Relaxed crystal structures

Ba3Pt2Zn3 (Cmcm), relaxed in r2SCAN:
{"group": "Cmcm", "cell": {"a": 4.376, "b": 12.116, "c": 17.079}, "sites": [["Ba", "4c", 0, 0.0589, 0.25], ["Ba", "8f", 0, 0.3515, 0.0881], ["Pt", "8f", 0, 0.35, 0.6196], ["Zn", "4c", 0, 0.7599, 0.25], ["Zn", "8f", 0, 0.0756, 0.0575]]}

Ba2PbBi2 (Immm), relaxed in r2SCAN:
{"group": "Immm", "cell": {"a": 4.987, "b": 7.619, "c": 10.355}, "sites": [["Ba", "4i", 0, 0, 0.2842], ["Pb", "2b", 0, 0.5, 0.5], ["Bi", "4g", 0, 0.2932, 0]]}
